Relaxed structures from a DFT study of the aqueous equilibrium [SnF(OH)5]²⁻ + HF ⇌ [SnF2(OH)4]²⁻ + H2O

They can include metastable forms and fragments. Learned potentials proposed many of the starting structures.

A dissolved species (2 F, 4 H, 4 O and 1 Sn atoms, charge -2, singlet), relaxed in B3LYP-D4 in a continuum of water:
11
pbc="F F F"
Sn -0.057 0.019 -0.083
F -1.317 1.064 1.172
F 1.311 -1.068 -1.178
O -1.644 -0.806 -1.118
O -0.059 -1.559 1.263
O 1.508 0.99 0.87
O -0.148 1.497 -1.524
H -1.907 -1.628 -0.678
H 0.524 2.165 -1.325
H -0.557 -1.297 2.052
H 2.345 0.621 0.549

A dissolved species (2 F, 4 H, 4 O and 1 Sn atoms, charge -2, singlet), relaxed in B3LYP-D4 in a continuum of water:
11
pbc="F F F"
Sn -0.217 0.062 0.229
F -1.268 1.544 1.198
F -0.547 -1.117 1.885
O -0.064 1.21 -1.486
O 1.437 0.917 1.133
O 0.923 -1.513 -0.509
O -1.989 -0.644 -0.559
H 0.716 1.781 -1.419
H 2.213 0.382 0.909
H 1.161 -1.322 -1.428
H -2.365 -1.299 0.047

A dissolved species (2 F, 4 H, 4 O and 1 Sn atoms, charge -2, singlet), relaxed in B3LYP-D4 in a continuum of water:
11
pbc="F F F"
Sn -0.036 0.167 0.074
F -1.34 1.205 1.276
F 1.378 -0.92 -0.977
O -1.592 -0.75 -0.942
O -0.056 -1.316 1.524
O 1.485 1.216 1
O -0.087 1.632 -1.382
H -1.854 -1.548 -0.458
H -0.786 1.426 -2.021
H 0.551 -2.022 1.254
H 2.336 0.911 0.652

A dissolved species (2 F, 4 H, 4 O and 1 Sn atoms, charge -2, singlet), relaxed in B3LYP-D4 in a continuum of water:
11
pbc="F F F"
Sn -0.027 -0.153 0.307
F 1.114 -1.877 0.235
F -0.871 -0.89 2.026
O -1.544 -1.157 -0.684
O 1.394 0.698 1.54
O -1.141 1.588 0.428
O 0.893 0.48 -1.442
H -1.421 -1.037 -1.638
H 2.084 1.098 0.99
H -1.991 1.454 -0.018
H 1.51 -0.204 -1.743

A dissolved species with 12 outer waters (2 F, 28 H, 16 O and 1 Sn atoms, charge -2, singlet), relaxed in B3LYP-D4 in a continuum of water:
47
pbc="F F F"
Sn -0.107 0.016 -0.017
F -1.038 1.444 1.133
F -0.127 -1.203 1.641
O -0.155 1.281 -1.661
O 1.673 0.838 0.661
O 0.913 -1.511 -1.002
O -1.95 -0.699 -0.554
H 0.456 2.028 -1.526
H 2.413 0.227 0.471
H 0.896 -1.345 -1.964
H -2.14 -1.572 -0.144
O 0.244 -0.049 4.054
H 0.748 0.759 3.792
H 0.071 -0.5 3.197
O 1.901 -1.645 5.538
H 1.295 -1.061 5.013
H 1.62 -1.526 6.457
O 0.003 3.881 1.603
H -0.465 3.029 1.448
H 0.667 3.89 0.882
O -2.447 -3.302 0.421
H -3.113 -3.712 -0.15
H -1.578 -3.636 0.08
O 0.473 -0.405 -3.658
H 1.02 -0.054 -4.375
H 0.312 0.351 -3.031
O 0.048 -3.977 -0.468
H 0.051 -4.474 -1.299
H 0.383 -3.065 -0.707
O -2.421 1.778 -3.101
H -2.549 0.845 -3.366
H -1.597 1.717 -2.555
O -2.245 -1.109 -3.245
H -2.148 -1.002 -2.263
H -1.331 -0.992 -3.573
O 1.747 2.065 3.056
H 1.181 2.827 2.818
H 1.797 1.57 2.194
O -3.976 1.11 -0.763
H -3.616 1.523 -1.574
H -3.295 0.415 -0.579
O 3.451 -1.335 -0.135
H 4.018 -1.08 -0.877
H 2.554 -1.491 -0.538
O 1.785 3.244 -0.511
H 2.672 3.547 -0.753
H 1.907 2.36 -0.067
